Relaxed structures: Pnma PtSi(100) on Pm-3m YZn(100)

3 cells of PtSi(100) on 5 of YZn(100), with [010] along [010]; the film is strained by −0.2% and −1.5% in the plane and +1.1% along its normal. The learned potential PET-MAD placed the film on the substrate, for up to three pairs of terminations. DFT then relaxed up to 6 Å on each side of the interface, with the rest of the substrate held and the rest of the film rigid, and the same atoms of each slab alone.

The interface (30 Pt, 30 Si, 20 Y and 20 Zn atoms), relaxed in r2SCAN+rVV10:
100
Lattice="3.5529 0 0 0 17.7647 0 0 0 40.32" pbc="T T F"
Zn 1.777 1.773 6.639
Zn 1.777 5.325 6.639
Zn 1.777 8.879 6.639
Zn 1.777 12.431 6.639
Zn 1.777 15.984 6.639
Y 3.551 3.548 8.242
Y 3.551 7.101 8.242
Y 3.551 10.654 8.242
Y 3.551 14.207 8.242
Y 3.551 17.76 8.242
Zn 1.779 1.778 10.034
Zn 1.779 5.331 10.034
Zn 1.779 8.884 10.034
Zn 1.779 12.437 10.034
Zn 1.779 15.989 10.034
Y 0 0 11.797
Y 0 3.553 11.797
Y 0 7.106 11.797
Y 0 10.659 11.797
Y 0 14.212 11.797
Zn 1.776 1.776 13.574
Zn 1.776 5.329 13.574
Zn 1.776 8.882 13.574
Zn 1.776 12.435 13.574
Zn 1.776 15.988 13.574
Y 0 0.023 15.308
Y 3.549 7.076 15.275
Y 3.545 10.718 15.296
Y 3.552 14.157 15.333
Y 0.006 3.527 15.399
Zn 1.774 15.92 16.924
Zn 1.773 9.069 16.973
Zn 1.775 5.217 17.081
Zn 1.773 1.841 17.192
Zn 1.772 12.299 17.15
Y 3.552 7.258 18.498
Y 3.552 14.222 18.827
Y 3.548 17.561 18.754
Y 3.545 10.481 19.051
Y 3.548 3.576 19.225
Si 1.773 6.183 20.51
Si 1.77 12.36 20.508
Si 1.771 0.68 20.64
Pt 3.55 7.637 21.392
Pt 1.77 16.017 21.353
Pt 1.771 10.056 21.473
Pt 3.547 1.823 21.598
Pt 1.771 4.046 21.602
Pt 3.547 13.611 21.577
Si 3.546 17.229 22.428
Si 3.547 5.408 22.457
Si 3.547 11.318 22.487
Si 1.768 8.342 23.205
Si 1.769 14.327 23.239
Si 1.768 2.424 23.396
Pt 3.544 1.047 24.343
Pt 3.543 7.011 24.264
Pt 1.765 10.618 24.338
Pt 3.544 12.935 24.328
Pt 1.767 16.543 24.295
Pt 1.765 4.708 24.383
Si 3.543 3.384 25.322
Si 3.542 9.287 25.278
Si 3.544 15.235 25.289
Si 1.766 0.421 26.122
Si 1.766 6.342 26.122
Si 1.766 12.264 26.122
Pt 3.542 1.783 27.086
Pt 3.542 7.705 27.086
Pt 3.542 13.627 27.086
Pt 1.768 4.055 27.151
Pt 1.768 9.976 27.151
Pt 1.768 15.898 27.151
Si 3.546 5.416 28.112
Si 3.546 11.338 28.112
Si 3.546 17.259 28.112
Si 1.773 2.493 28.997
Si 1.773 8.414 28.997
Si 1.773 14.336 28.997
Pt 3.549 1.136 29.875
Pt 3.549 7.058 29.875
Pt 3.549 12.979 29.875
Pt 1.769 4.777 29.96
Pt 1.769 10.699 29.96
Pt 1.769 16.62 29.96
Si 3.546 3.417 31.023
Si 3.546 9.339 31.023
Si 3.546 15.26 31.023
Si 1.765 0.412 31.857
Si 1.765 6.334 31.857
Si 1.765 12.255 31.857
Pt 3.54 1.688 32.716
Pt 3.54 7.609 32.716
Pt 3.54 13.531 32.716
Pt 1.765 4.08 32.829
Pt 1.765 10.002 32.829
Pt 1.765 15.924 32.829
Si 3.544 5.402 33.667
Si 3.544 11.323 33.667
Si 3.544 17.245 33.667

The strained slab of Pnma PtSi(100) alone (30 Pt and 30 Si atoms), relaxed in r2SCAN+rVV10:
60
Lattice="3.5529 0 0 0 17.7647 0 0 0 26.88" pbc="T T F"
Si 1.768 0.431 6.847
Si 1.768 6.352 6.847
Si 1.767 12.274 6.847
Pt 3.544 1.763 7.694
Pt 3.544 7.685 7.694
Pt 3.543 13.607 7.694
Pt 1.768 4.176 7.883
Pt 1.768 10.097 7.883
Pt 1.768 16.019 7.883
Si 3.545 5.449 8.696
Si 3.544 11.37 8.696
Si 3.545 17.292 8.696
Si 1.77 2.383 9.507
Si 1.77 8.304 9.507
Si 1.771 14.226 9.507
Pt 3.548 1.023 10.595
Pt 3.548 6.945 10.596
Pt 3.549 12.867 10.596
Pt 1.772 4.662 10.704
Pt 1.773 10.584 10.704
Pt 1.772 16.506 10.704
Si 3.548 3.313 11.56
Si 3.549 9.235 11.56
Si 3.548 15.156 11.56
Si 1.771 0.403 12.443
Si 1.771 6.324 12.443
Si 1.771 12.246 12.443
Pt 3.548 1.766 13.407
Pt 3.548 7.687 13.407
Pt 3.548 13.609 13.407
Pt 1.774 4.037 13.473
Pt 1.774 9.958 13.473
Pt 1.774 15.88 13.473
Si 3.552 5.398 14.433
Si 3.552 11.32 14.433
Si 3.552 17.241 14.433
Si 1.778 2.475 15.319
Si 1.778 8.396 15.319
Si 1.778 14.318 15.319
Pt 0.002 1.119 16.196
Pt 0.002 7.04 16.196
Pt 0.002 12.962 16.196
Pt 1.775 4.759 16.282
Pt 1.775 10.681 16.282
Pt 1.775 16.602 16.282
Si 3.551 3.4 17.344
Si 3.551 9.321 17.344
Si 3.551 15.243 17.344
Si 1.771 0.394 18.178
Si 1.771 6.316 18.178
Si 1.771 12.237 18.178
Pt 3.546 1.67 19.037
Pt 3.546 7.592 19.037
Pt 3.546 13.513 19.037
Pt 1.771 4.063 19.15
Pt 1.771 9.984 19.15
Pt 1.771 15.906 19.15
Si 3.55 5.384 19.988
Si 3.55 11.306 19.988
Si 3.55 17.227 19.988

The interface (30 Pt, 30 Si, 20 Y and 20 Zn atoms), relaxed in r2SCAN+rVV10:
100
Lattice="3.5529 0 0 0 17.7647 0 0 0 40.32" pbc="T T F"
Y 3.55 3.548 6.895
Y 3.55 7.101 6.895
Y 3.55 10.654 6.895
Y 3.55 14.207 6.895
Y 3.55 17.759 6.895
Zn 1.775 1.776 8.526
Zn 1.775 5.329 8.526
Zn 1.775 8.882 8.526
Zn 1.775 12.435 8.526
Zn 1.775 15.988 8.526
Y 3.552 0 10.368
Y 3.552 3.553 10.368
Y 3.552 7.106 10.368
Y 3.552 10.659 10.368
Y 3.552 14.211 10.368
Zn 1.776 1.776 12.126
Zn 1.776 5.329 12.126
Zn 1.776 8.882 12.126
Zn 1.776 12.435 12.126
Zn 1.776 15.988 12.126
Y 0 0 13.902
Y 0 3.553 13.902
Y 0 7.106 13.902
Y 0 10.659 13.902
Y 0 14.212 13.902
Zn 1.775 1.712 15.467
Zn 1.775 16.053 15.497
Zn 1.774 8.605 15.735
Zn 1.774 12.561 15.757
Zn 1.773 5.673 15.943
Y 3.548 3.365 17.248
Y 3.548 10.603 17.214
Y 3.547 14.598 17.427
Y 1.765 0.025 17.924
Y 3.548 7.325 18.085
Zn 1.771 5.158 18.488
Zn 1.77 12.375 18.671
Zn 1.77 9.39 19.279
Zn 1.77 2.628 19.448
Zn 1.769 14.72 19.628
Si 3.547 5.088 20.146
Si 3.544 16.953 20.081
Si 3.546 11.324 20.154
Pt 1.771 6.594 20.884
Pt 1.768 0.586 21.045
Pt 3.546 8.957 21.119
Pt 3.546 2.972 21.316
Pt 1.769 12.565 21.321
Pt 3.545 14.876 21.416
Si 1.769 4.361 22.14
Si 1.769 10.268 22.165
Si 1.768 16.223 22.2
Si 3.543 7.278 22.861
Si 3.543 1.316 23.006
Si 3.543 13.174 23.085
Pt 1.766 5.971 23.896
Pt 1.766 0.019 24
Pt 3.542 9.545 24.017
Pt 3.542 3.665 24.083
Pt 1.766 11.826 24.069
Pt 3.542 15.488 24.136
Si 1.766 2.321 25.01
Si 1.766 8.218 24.979
Si 1.766 14.155 25.036
Si 3.542 5.28 25.845
Si 3.542 11.201 25.845
Si 3.542 17.123 25.845
Pt 1.766 0.721 26.809
Pt 1.766 6.643 26.809
Pt 1.766 12.564 26.809
Pt 3.544 2.992 26.875
Pt 3.544 8.914 26.875
Pt 3.544 14.835 26.875
Si 1.769 4.354 27.835
Si 1.769 10.276 27.835
Si 1.769 16.197 27.835
Si 3.549 1.43 28.721
Si 3.549 7.352 28.721
Si 3.549 13.274 28.721
Pt 1.772 0.074 29.598
Pt 1.772 5.996 29.598
Pt 1.772 11.917 29.598
Pt 3.545 3.715 29.684
Pt 3.545 9.636 29.684
Pt 3.545 15.558 29.684
Si 1.769 2.355 30.746
Si 1.769 8.277 30.746
Si 1.769 14.198 30.746
Si 3.542 5.271 31.58
Si 3.542 11.193 31.58
Si 3.542 17.114 31.58
Pt 1.763 0.626 32.439
Pt 1.763 6.547 32.439
Pt 1.763 12.469 32.439
Pt 3.541 3.018 32.552
Pt 3.541 8.94 32.552
Pt 3.541 14.861 32.552
Si 1.767 4.34 33.39
Si 1.767 10.261 33.39
Si 1.767 16.183 33.39
